Relaxed structures: Fm-3m CaSe(100) on Ia-3 Y2O3(110)

9 cells of CaSe(100) on 2 of Y2O3(110), with [01-3] along [1-1-1]; the film is strained by +3.2% and −2.7% in the plane and +0.2% along its normal. The learned potential PET-MAD placed the film on the substrate, for up to three pairs of terminations. DFT then relaxed up to 6 Å on each side of the interface, with the rest of the substrate held and the rest of the film rigid, and the same atoms of each slab alone.

The interface (63 Ca, 120 O, 63 Se and 80 Y atoms), relaxed in r2SCAN+rVV10:
326
Lattice="9.167 0 0 3.0557 17.2855 0 0 0 51.2" pbc="T T F"
O 3.828 2.338 6.948
O 0.858 4.26 6.884
O 9.94 10.981 6.948
O 6.97 12.902 6.884
Y 4.315 0.217 7.074
O 6.652 5.924 7.103
O 2.449 6.985 7.145
Y 10.426 8.86 7.074
O 3.596 14.566 7.103
O 8.56 15.627 7.145
Y 1.542 2.227 7.253
Y 4.61 6.529 7.28
Y 7.653 10.87 7.253
Y 10.722 15.171 7.28
Y 7.928 4.171 7.427
Y 4.872 12.814 7.427
O 2.268 0.02 7.492
O 8.508 1.963 7.455
O 8.379 8.663 7.492
O 5.452 10.606 7.455
Y 1.724 5.346 8.594
Y 7.836 13.989 8.594
O 5.252 7.834 8.829
O 11.364 16.477 8.829
O 5.252 0.819 8.893
O 4.039 5.229 8.871
Y 7.452 7.266 8.904
O 2.197 9.462 8.893
O 10.151 13.872 8.871
Y 4.396 15.909 8.904
Y 4.409 2.998 8.983
Y 10.521 11.641 8.983
O 6.603 3.384 9.126
O 8.701 5.402 9.127
O 3.547 12.027 9.126
O 5.646 14.044 9.127
Y 7.477 1.26 9.231
O 2.087 3.108 9.17
Y 4.421 9.903 9.231
O 8.198 11.751 9.17
O 8.435 8.544 10.54
O 5.38 17.187 10.54
O 2.057 6.441 10.615
O 8.169 15.084 10.615
Y 4.379 6.633 10.661
Y 10.491 15.276 10.661
O 8.705 2.312 10.807
O 5.65 10.955 10.807
Y 4.58 0.002 10.893
Y 7.652 4.332 10.879
O 6.586 6.342 10.942
Y 10.691 8.645 10.893
Y 4.597 12.975 10.879
O 3.531 14.985 10.942
Y 1.736 2.026 11.11
O 4.054 2.213 11.111
Y 7.847 10.668 11.11
O 10.165 10.855 11.111
O 6.852 0.077 11.203
O 3.796 8.72 11.203
Y 7.838 7.422 12.5
Y 4.782 16.065 12.5
O 6.584 3.242 12.58
O 4.05 5.587 12.588
O 3.529 11.884 12.58
O 10.161 14.229 12.588
Y 7.838 1.361 12.744
O 8.694 5.26 12.661
Y 1.726 5.683 12.744
Y 4.782 10.004 12.744
O 5.638 13.903 12.661
Y 7.838 14.325 12.744
O 2.061 3.468 12.826
O 8.173 12.111 12.826
O 0.862 0.806 12.907
O 10.028 7.841 12.899
O 6.973 9.449 12.907
O 6.973 16.484 12.899
Y 4.385 3.381 12.987
Y 10.496 12.024 12.987
O 3.917 8.638 14.296
O 10.028 17.281 14.296
Y 7.441 4.462 14.372
O 6.838 6.713 14.377
Y 4.385 13.105 14.372
O 3.783 15.356 14.377
O 3.783 1.839 14.533
O 9.894 10.482 14.533
Y 1.528 2.161 14.615
Y 4.583 6.482 14.615
Y 7.639 10.803 14.615
Y 10.695 15.125 14.615
O 8.44 2.482 14.696
O 5.385 11.125 14.696
O 5.25 4.326 14.934
O 2.329 6.251 14.853
Y 1.726 8.502 14.858
O 11.361 12.969 14.934
O 8.44 14.893 14.853
Y 7.838 17.145 14.858
Y 7.838 0.94 16.243
Y 4.782 9.583 16.243
O 2.194 3.515 16.322
O 8.306 5.123 16.331
O 8.306 12.158 16.322
O 5.25 13.766 16.331
O 0.994 0.853 16.404
O 7.106 9.496 16.404
Y 4.385 2.96 16.486
Y 7.441 7.282 16.486
Y 10.496 11.603 16.486
Y 4.385 15.924 16.486
O 5.638 1.08 16.65
O 5.117 7.377 16.641
O 9.64 7.704 16.569
O 2.583 9.722 16.65
O 11.228 16.02 16.641
O 6.584 16.347 16.569
Y 1.329 5.542 16.729
Y 7.441 14.185 16.729
O 5.385 4.231 18.038
O 2.329 12.874 18.038
O 8.173 2.119 18.119
Y 1.329 2.301 18.114
O 5.117 10.761 18.119
Y 7.441 10.944 18.114
O 2.583 6.624 18.276
O 8.694 15.267 18.276
Y 4.583 0 18.357
O 3.529 2.018 18.439
Y 7.639 4.321 18.357
Y 1.528 8.643 18.357
O 9.64 10.661 18.439
Y 4.583 12.964 18.357
Y 4.782 6.342 18.6
O 7.106 6.524 18.595
Y 10.894 14.984 18.6
O 4.05 15.167 18.595
O 9.894 4.412 18.676
O 6.838 13.055 18.676
Y 4.823 3.125 19.957
Y 10.86 11.727 19.98
O 6.543 16.201 19.98
O 5.674 0.961 20.063
O 1.024 1.267 20.061
O 9.672 7.541 20.146
O 7.1 9.901 20.089
Y 7.863 1.383 20.226
O 2.558 9.558 20.204
Y 4.763 9.977 20.205
Y 7.795 14.312 20.18
Y 1.792 5.695 20.292
O 3.869 12.148 20.331
O 9.973 13.742 20.342
O 11.187 16.463 20.257
O 3.963 5.155 20.439
O 5.153 7.762 20.38
Y 4.351 16.367 20.392
O 7.037 3.568 20.476
Y 7.454 7.706 20.496
Y 4.406 0.128 21.727
O 3.84 2.376 21.751
O 6.859 12.97 21.754
O 9.816 11.065 21.855
O 3.659 14.865 21.912
O 1.015 4.305 21.973
Y 10.506 8.784 21.995
Y 10.541 15.116 22.039
Y 1.664 2.131 22.13
O 8.305 15.425 22.076
O 6.948 6.176 22.174
Y 7.572 10.834 22.158
O 8.589 1.899 22.308
Y 4.658 6.501 22.311
O 2.44 6.816 22.297
O 5.293 10.608 22.29
Y 4.647 12.868 22.278
O 5.272 17.238 22.395
Y 7.973 4.196 22.451
O 8.306 8.703 22.455
O 5.581 0.832 23.371
Y 7.589 13.961 23.627
Y 4.225 15.998 23.743
O 11.223 16.324 23.716
Y 4.66 2.833 23.797
Y 1.941 5.13 23.825
O 9.85 13.931 23.779
O 4.168 4.979 23.904
O 5.426 8.027 23.933
O 2.118 9.668 23.945
Y 10.37 11.793 23.89
O 3.425 12.122 23.924
Y 7.527 1.103 24.001
Y 7.556 7.37 23.966
Y 4.241 9.908 24.038
O 5.329 14.186 23.987
O 8.031 11.835 24.149
O 2.475 2.552 24.154
O 7.027 3.266 24.163
O 9.178 5.973 24.299
Ca 10.034 15.32 25.619
Ca 4.243 13.346 25.806
Ca 2.467 1.399 26.239
Se 9.144 0.044 26.34
Se 7.179 14.921 26.342
Se 8.518 9.148 26.382
Se 5.218 1.923 26.53
Ca 7.805 3.128 26.532
Se 3.102 7.358 26.505
Ca 7.779 11.945 26.464
Ca 4.206 4.753 26.624
Ca 9.548 6.496 26.648
Se 5.01 10.868 26.621
Se 1.417 3.929 26.696
Se 6.832 5.716 26.652
Ca 2.088 9.938 26.717
Se 10.64 12.725 26.671
Ca 5.78 8.227 26.79
Ca 6.715 15.119 29.303
Se 2.562 0.736 29.381
Se 3.993 14.124 29.356
Ca 12.105 17.006 29.399
Ca 5.288 1.59 29.458
Se 7.963 2.659 29.465
Se 4.227 4.559 29.534
Ca 8.618 9.324 29.541
Se 2.203 10.225 29.549
Se 7.678 12.166 29.453
Ca 10.409 13.22 29.517
Se 9.427 16.048 29.469
Ca 1.515 3.588 29.559
Ca 6.931 5.511 29.584
Se 9.626 6.499 29.568
Ca 3.181 7.375 29.561
Se 5.896 8.382 29.594
Ca 4.92 11.298 29.554
Ca 2.558 0.695 32.452
Se 5.274 1.655 32.452
Ca 7.99 2.615 32.452
Se 1.539 3.575 32.452
Ca 4.255 4.536 32.452
Se 6.972 5.496 32.452
Ca 9.688 6.456 32.452
Se 3.237 7.417 32.452
Ca 5.953 8.377 32.452
Se 8.669 9.337 32.452
Ca 2.218 10.297 32.452
Se 4.934 11.258 32.452
Ca 7.651 12.218 32.452
Se 10.367 13.178 32.452
Ca 3.916 14.139 32.452
Se 6.632 15.099 32.452
Ca 9.348 16.059 32.452
Se 12.064 17.02 32.452
Se 2.558 0.695 35.417
Ca 5.274 1.655 35.417
Se 7.99 2.615 35.417
Ca 1.539 3.575 35.417
Se 4.255 4.536 35.417
Ca 6.972 5.496 35.417
Se 9.688 6.456 35.417
Ca 3.237 7.417 35.417
Se 5.953 8.377 35.417
Ca 8.669 9.337 35.417
Se 2.218 10.297 35.417
Ca 4.934 11.258 35.417
Se 7.651 12.218 35.417
Ca 10.367 13.178 35.417
Se 3.916 14.139 35.417
Ca 6.632 15.099 35.417
Se 9.348 16.059 35.417
Ca 12.064 17.02 35.417
Ca 2.558 0.695 38.382
Se 5.274 1.655 38.382
Ca 7.99 2.615 38.382
Se 1.539 3.575 38.382
Ca 4.255 4.536 38.382
Se 6.972 5.496 38.382
Ca 9.688 6.456 38.382
Se 3.237 7.417 38.382
Ca 5.953 8.377 38.382
Se 8.669 9.337 38.382
Ca 2.218 10.297 38.382
Se 4.934 11.258 38.382
Ca 7.651 12.218 38.382
Se 10.367 13.178 38.382
Ca 3.916 14.139 38.382
Se 6.632 15.099 38.382
Ca 9.348 16.059 38.382
Se 12.064 17.02 38.382
Se 2.559 0.696 41.32
Se 7.991 2.616 41.32
Se 4.256 4.537 41.32
Se 9.689 6.458 41.32
Se 5.954 8.378 41.32
Se 2.219 10.299 41.32
Se 7.652 12.22 41.32
Se 3.917 14.14 41.32
Se 9.349 16.061 41.32
Ca 5.276 1.658 41.358
Ca 1.541 3.579 41.358
Ca 6.974 5.5 41.358
Ca 3.239 7.42 41.358
Ca 8.671 9.341 41.358
Ca 4.937 11.261 41.358
Ca 10.369 13.182 41.358
Ca 6.634 15.103 41.358
Ca 12.067 17.023 41.358
Ca 2.558 0.697 44.212
Ca 7.99 2.617 44.212
Ca 4.256 4.538 44.212
Ca 9.688 6.459 44.212
Ca 5.953 8.379 44.212
Ca 2.219 10.3 44.212
Ca 7.651 12.22 44.212
Ca 3.916 14.141 44.212
Ca 9.349 16.062 44.212
Se 5.275 1.656 44.329
Se 1.54 3.577 44.329
Se 6.972 5.498 44.329
Se 3.238 7.418 44.329
Se 8.67 9.339 44.329
Se 4.935 11.259 44.329
Se 10.367 13.18 44.329
Se 6.633 15.101 44.329
Se 12.065 17.021 44.329

The strained slab of Fm-3m CaSe(100) alone (63 Ca and 63 Se atoms), relaxed in r2SCAN+rVV10:
126
Lattice="9.167 0 0 3.0557 17.2855 0 0 0 32" pbc="T T F"
Se 5.273 1.656 7.091
Se 1.538 3.578 7.092
Se 6.97 5.498 7.091
Se 3.236 7.418 7.091
Se 8.667 9.338 7.091
Se 4.932 11.258 7.091
Se 10.365 13.18 7.091
Se 6.63 15.1 7.09
Se 12.062 17.02 7.091
Ca 2.556 0.696 7.207
Ca 7.99 2.617 7.207
Ca 4.254 4.538 7.209
Ca 9.685 6.459 7.207
Ca 5.951 8.38 7.208
Ca 2.217 10.298 7.207
Ca 7.649 12.219 7.207
Ca 3.914 14.141 7.207
Ca 9.345 16.06 7.21
Se 2.556 0.695 10.097
Ca 5.272 1.656 10.053
Se 7.988 2.616 10.097
Ca 1.537 3.577 10.055
Se 4.254 4.536 10.098
Ca 6.969 5.498 10.055
Se 9.685 6.458 10.097
Ca 3.234 7.419 10.054
Se 5.951 8.377 10.098
Ca 8.666 9.339 10.054
Se 2.217 10.298 10.097
Ca 4.934 11.261 10.054
Se 7.648 12.22 10.096
Ca 10.364 13.181 10.054
Se 3.913 14.139 10.097
Ca 6.629 15.101 10.054
Se 9.347 16.06 10.097
Ca 12.062 17.021 10.055
Ca 2.558 0.695 13.033
Se 5.274 1.655 13.033
Ca 7.99 2.615 13.033
Se 1.539 3.575 13.033
Ca 4.255 4.536 13.033
Se 6.972 5.496 13.033
Ca 9.688 6.456 13.033
Se 3.237 7.417 13.033
Ca 5.953 8.377 13.033
Se 8.669 9.337 13.033
Ca 2.218 10.298 13.033
Se 4.935 11.258 13.033
Ca 7.651 12.218 13.033
Se 10.367 13.178 13.033
Ca 3.916 14.139 13.033
Se 6.632 15.099 13.033
Ca 9.348 16.059 13.033
Se 12.065 17.02 13.033
Se 2.558 0.695 15.998
Ca 5.274 1.655 15.998
Se 7.99 2.615 15.998
Ca 1.539 3.575 15.998
Se 4.255 4.536 15.998
Ca 6.972 5.496 15.998
Se 9.688 6.456 15.998
Ca 3.237 7.417 15.998
Se 5.953 8.377 15.998
Ca 8.669 9.337 15.998
Se 2.218 10.298 15.998
Ca 4.935 11.258 15.998
Se 7.651 12.218 15.998
Ca 10.367 13.178 15.998
Se 3.916 14.139 15.998
Ca 6.632 15.099 15.998
Se 9.348 16.059 15.998
Ca 12.065 17.02 15.998
Ca 2.558 0.695 18.963
Se 5.274 1.655 18.963
Ca 7.99 2.615 18.963
Se 1.539 3.575 18.963
Ca 4.255 4.536 18.963
Se 6.972 5.496 18.963
Ca 9.688 6.456 18.963
Se 3.237 7.417 18.963
Ca 5.953 8.377 18.963
Se 8.669 9.337 18.963
Ca 2.218 10.298 18.963
Se 4.935 11.258 18.963
Ca 7.651 12.218 18.963
Se 10.367 13.178 18.963
Ca 3.916 14.139 18.963
Se 6.632 15.099 18.963
Ca 9.348 16.059 18.963
Se 12.065 17.02 18.963
Se 2.559 0.696 21.901
Ca 5.276 1.658 21.939
Se 7.991 2.617 21.901
Ca 1.542 3.579 21.939
Se 4.256 4.537 21.901
Ca 6.974 5.5 21.939
Se 9.689 6.458 21.901
Ca 3.239 7.42 21.939
Se 5.954 8.378 21.901
Ca 8.671 9.341 21.939
Se 2.219 10.299 21.901
Ca 4.937 11.261 21.939
Se 7.652 12.22 21.901
Ca 10.369 13.182 21.939
Se 3.917 14.14 21.901
Ca 6.634 15.103 21.939
Se 9.349 16.061 21.901
Ca 12.067 17.023 21.939
Ca 2.558 0.697 24.793
Ca 7.991 2.618 24.793
Ca 4.256 4.538 24.793
Ca 9.688 6.459 24.793
Ca 5.954 8.379 24.793
Ca 2.219 10.3 24.793
Ca 7.651 12.22 24.793
Ca 3.916 14.141 24.793
Ca 9.349 16.062 24.793
Se 5.275 1.657 24.91
Se 1.54 3.577 24.91
Se 6.972 5.498 24.91
Se 3.238 7.418 24.91
Se 8.67 9.339 24.91
Se 4.935 11.259 24.91
Se 10.368 13.18 24.91
Se 6.633 15.101 24.91
Se 12.065 17.021 24.91

The interface (63 Ca, 120 O, 63 Se and 80 Y atoms), relaxed in r2SCAN+rVV10:
326
Lattice="9.167 0 0 3.0557 17.2855 0 0 0 51.2" pbc="T T F"
O 5.155 0.825 6.884
Y 1.737 5.123 6.931
O 5.423 8.007 6.897
O 2.099 9.467 6.884
Y 7.848 13.765 6.931
O 11.534 16.65 6.897
O 3.927 5.138 6.971
O 10.038 13.781 6.971
Y 4.38 2.929 7.132
O 8.736 5.522 7.093
Y 7.414 7.263 7.145
Y 10.492 11.571 7.132
O 5.68 14.165 7.093
Y 4.358 15.906 7.145
O 2.05 3.072 7.217
O 8.161 11.714 7.217
Y 7.308 1.183 7.305
O 6.492 3.271 7.279
Y 4.252 9.826 7.305
O 3.436 11.913 7.279
Y 4.395 6.605 8.509
O 8.41 8.548 8.509
Y 10.506 15.248 8.509
O 5.354 17.19 8.509
O 2.039 6.404 8.64
O 8.15 15.047 8.64
O 8.678 2.272 8.794
Y 7.67 4.283 8.76
Y 10.669 8.625 8.827
O 5.622 10.914 8.794
Y 4.615 12.926 8.76
Y 7.613 17.268 8.827
O 6.604 6.33 8.916
O 3.549 14.972 8.916
Y 1.686 2.013 9.112
Y 7.798 10.656 9.112
O 6.793 0.095 9.163
O 4.019 2.173 9.155
O 3.738 8.737 9.163
O 10.13 10.816 9.155
Y 7.839 7.403 10.526
Y 4.783 16.046 10.526
O 6.594 3.25 10.574
O 4.067 5.609 10.553
O 3.539 11.893 10.574
O 10.178 14.252 10.553
Y 7.82 1.367 10.737
O 8.694 5.261 10.657
Y 4.764 10.01 10.737
O 5.639 13.904 10.657
O 2.052 3.471 10.823
Y 1.728 5.679 10.756
O 8.163 12.114 10.823
Y 7.839 14.322 10.756
O 0.85 0.788 10.912
O 10.002 7.836 10.899
O 6.962 9.431 10.912
O 6.947 16.478 10.899
Y 4.398 3.395 10.977
Y 10.509 12.037 10.977
O 3.917 8.638 12.286
O 10.028 17.281 12.286
Y 7.441 4.462 12.362
O 6.838 6.713 12.368
Y 4.385 13.105 12.362
O 3.783 15.356 12.368
O 3.783 1.839 12.524
O 9.894 10.482 12.524
Y 1.528 2.161 12.606
Y 4.583 6.482 12.606
Y 7.639 10.803 12.606
Y 10.695 15.125 12.606
O 8.44 2.482 12.687
O 5.385 11.125 12.687
O 2.329 6.251 12.844
Y 1.726 8.502 12.849
O 8.44 14.893 12.844
Y 7.838 17.145 12.849
O 5.25 4.326 12.925
O 11.361 12.969 12.925
Y 7.838 0.94 14.234
Y 4.782 9.583 14.234
O 2.194 3.515 14.313
O 8.306 5.123 14.322
O 8.306 12.158 14.313
O 5.25 13.766 14.322
O 0.994 0.853 14.394
O 7.106 9.496 14.394
Y 4.385 2.96 14.477
Y 7.441 7.282 14.477
Y 10.496 11.603 14.477
Y 4.385 15.924 14.477
O 5.638 1.08 14.641
O 5.117 7.377 14.632
O 9.64 7.704 14.559
O 2.583 9.722 14.641
O 11.228 16.02 14.632
O 6.584 16.347 14.559
Y 1.329 5.542 14.72
Y 7.441 14.185 14.72
O 5.385 4.231 16.029
O 2.329 12.874 16.029
O 8.173 2.119 16.11
Y 1.329 2.301 16.105
O 5.117 10.761 16.11
Y 7.441 10.944 16.105
Y 4.583 0 16.348
Y 7.639 4.321 16.348
O 2.583 6.624 16.267
Y 1.528 8.643 16.348
Y 4.583 12.964 16.348
O 8.694 15.267 16.267
O 3.529 2.018 16.429
O 9.64 10.661 16.429
Y 4.782 6.342 16.591
O 7.106 6.524 16.586
Y 10.894 14.984 16.591
O 4.05 15.167 16.586
O 9.894 4.412 16.667
O 6.838 13.055 16.667
Y 4.782 3.101 17.976
Y 10.893 11.743 17.976
O 5.638 0.939 18.137
O 0.994 1.265 18.064
O 9.64 7.563 18.055
O 2.583 9.582 18.137
O 7.106 9.908 18.064
O 6.584 16.206 18.055
Y 7.838 1.361 18.219
Y 1.726 5.683 18.219
Y 4.782 10.004 18.219
Y 7.838 14.325 18.219
O 5.117 7.79 18.302
O 11.228 16.432 18.302
O 6.973 3.52 18.375
O 3.917 5.128 18.383
O 3.917 12.163 18.375
O 10.028 13.77 18.383
Y 7.441 7.703 18.463
Y 4.385 16.346 18.463
O 6.917 12.934 19.684
Y 10.484 8.781 19.841
O 9.85 11.008 19.812
Y 4.413 0.174 19.876
O 3.866 2.433 19.929
O 0.873 4.363 19.854
Y 7.605 10.814 20.02
O 3.8 14.785 19.971
Y 10.702 15.142 20.036
Y 1.586 2.176 20.11
O 6.846 6.181 20.061
Y 4.581 6.441 20.135
O 8.437 15.46 20.121
O 2.343 6.823 20.21
O 5.352 10.523 20.326
Y 4.76 12.804 20.29
O 2.209 0.028 20.351
O 8.491 1.941 20.362
Y 7.859 4.16 20.364
O 8.285 8.637 20.468
Y 7.833 13.91 21.626
O 10.156 13.759 21.698
O 11.368 16.463 21.74
O 5.395 0.817 21.826
Y 1.765 5.285 21.849
O 2.024 9.464 21.843
O 4.024 5.2 21.926
Y 4.419 15.893 21.948
Y 7.455 7.341 22.005
O 5.274 7.785 21.974
Y 10.395 11.612 21.95
O 8.065 11.692 22
O 3.452 12.002 22.002
Y 4.49 2.96 22.145
O 6.717 3.345 22.136
O 5.636 13.957 22.089
O 2.175 3.044 22.169
O 8.659 5.479 22.242
Y 4.27 9.83 22.217
Y 7.591 1.211 22.375
O 5.579 17.173 23.238
O 8.297 15.033 23.344
Y 10.535 15.181 23.386
Y 4.479 12.973 23.637
O 2.067 6.59 23.696
Y 4.307 6.701 23.7
O 5.426 10.938 23.724
O 3.475 14.845 23.659
Y 7.781 17.09 23.701
Y 7.748 4.287 23.85
O 8.169 8.612 23.761
Y 10.563 8.722 23.846
Y 7.625 10.707 23.843
O 8.937 2.406 23.855
Y 1.92 1.786 23.956
O 3.557 8.9 24.092
O 9.842 11.108 24.065
O 10.076 17.174 24.135
O 4.119 1.926 24.201
O 5.971 5.41 24.3
Ca 4.222 10.21 25.818
Ca 9.779 12.008 26.243
Se 3.21 13.115 26.325
Ca 10.763 17.018 26.289
Se 1.421 0.302 26.547
Se 3.015 3.981 26.48
Ca 5.785 4.976 26.547
Se 8.64 5.719 26.452
Ca 7.727 8.434 26.501
Se 6.931 11.527 26.47
Se 8.144 15.833 26.508
Ca 4.192 1.415 26.615
Se 6.838 2.359 26.627
Ca 2.169 6.623 26.646
Se 4.954 7.626 26.632
Se 10.499 9.314 26.679
Ca 5.519 14.846 26.686
Ca 9.532 3.022 26.82
Ca 6.671 11.572 29.435
Se 9.391 12.552 29.373
Ca 2.921 13.44 29.418
Ca 8.35 15.474 29.429
Se 11.03 16.435 29.379
Ca 1.483 0.136 29.534
Se 4.192 1.109 29.533
Ca 6.897 2.059 29.55
Ca 3.2 3.958 29.543
Se 5.902 4.923 29.536
Ca 8.615 5.857 29.531
Se 2.192 6.766 29.541
Ca 4.913 7.804 29.537
Se 7.67 8.699 29.459
Ca 10.418 9.669 29.543
Se 3.963 10.627 29.48
Se 5.603 14.519 29.484
Se 9.636 2.996 29.602
Se 1.527 0.092 32.45
Ca 4.243 1.052 32.45
Se 6.96 2.013 32.45
Ca 9.676 2.973 32.45
Se 3.225 3.933 32.45
Ca 5.941 4.894 32.45
Se 8.657 5.854 32.45
Ca 2.206 6.814 32.45
Se 4.922 7.775 32.45
Ca 7.639 8.735 32.45
Se 10.355 9.695 32.45
Ca 3.904 10.655 32.45
Se 6.62 11.616 32.45
Ca 9.336 12.576 32.45
Se 2.885 13.536 32.45
Ca 5.601 14.497 32.45
Se 8.318 15.457 32.45
Ca 11.034 16.417 32.45
Ca 1.527 0.092 35.415
Se 4.243 1.052 35.415
Ca 6.96 2.013 35.415
Se 9.676 2.973 35.415
Ca 3.225 3.933 35.415
Se 5.941 4.894 35.415
Ca 8.657 5.854 35.415
Se 2.206 6.814 35.415
Ca 4.922 7.775 35.415
Se 7.639 8.735 35.415
Ca 10.355 9.695 35.415
Se 3.904 10.655 35.415
Ca 6.62 11.616 35.415
Se 9.336 12.576 35.415
Ca 2.885 13.536 35.415
Se 5.601 14.497 35.415
Ca 8.318 15.457 35.415
Se 11.034 16.417 35.415
Se 1.527 0.092 38.38
Ca 4.243 1.052 38.38
Se 6.96 2.013 38.38
Ca 9.676 2.973 38.38
Se 3.225 3.933 38.38
Ca 5.941 4.894 38.38
Se 8.657 5.854 38.38
Ca 2.206 6.814 38.38
Se 4.922 7.775 38.38
Ca 7.639 8.735 38.38
Se 10.355 9.695 38.38
Ca 3.904 10.655 38.38
Se 6.62 11.616 38.38
Ca 9.336 12.576 38.38
Se 2.885 13.536 38.38
Ca 5.601 14.497 38.38
Se 8.318 15.457 38.38
Ca 11.034 16.417 38.38
Se 4.244 1.054 41.318
Se 9.677 2.974 41.318
Se 5.942 4.895 41.318
Se 2.207 6.816 41.318
Se 7.64 8.736 41.318
Se 3.905 10.657 41.318
Se 9.337 12.577 41.318
Se 5.603 14.498 41.318
Se 11.035 16.419 41.318
Ca 1.529 0.096 41.356
Ca 6.962 2.016 41.356
Ca 3.227 3.937 41.356
Ca 8.659 5.857 41.356
Ca 4.925 7.778 41.356
Ca 10.357 9.699 41.356
Ca 6.622 11.619 41.356
Ca 2.887 13.54 41.356
Ca 8.32 15.46 41.356
Ca 4.244 1.055 44.21
Ca 9.676 2.975 44.21
Ca 5.941 4.896 44.21
Ca 2.207 6.816 44.21
Ca 7.639 8.737 44.21
Ca 3.904 10.658 44.21
Ca 9.337 12.578 44.21
Ca 5.602 14.499 44.21
Ca 11.034 16.42 44.21
Se 1.528 0.094 44.327
Se 6.96 2.014 44.327
Se 3.226 3.935 44.327
Se 8.658 5.856 44.327
Se 4.923 7.776 44.327
Se 10.355 9.697 44.327
Se 6.621 11.617 44.327
Se 2.886 13.538 44.327
Se 8.318 15.459 44.327
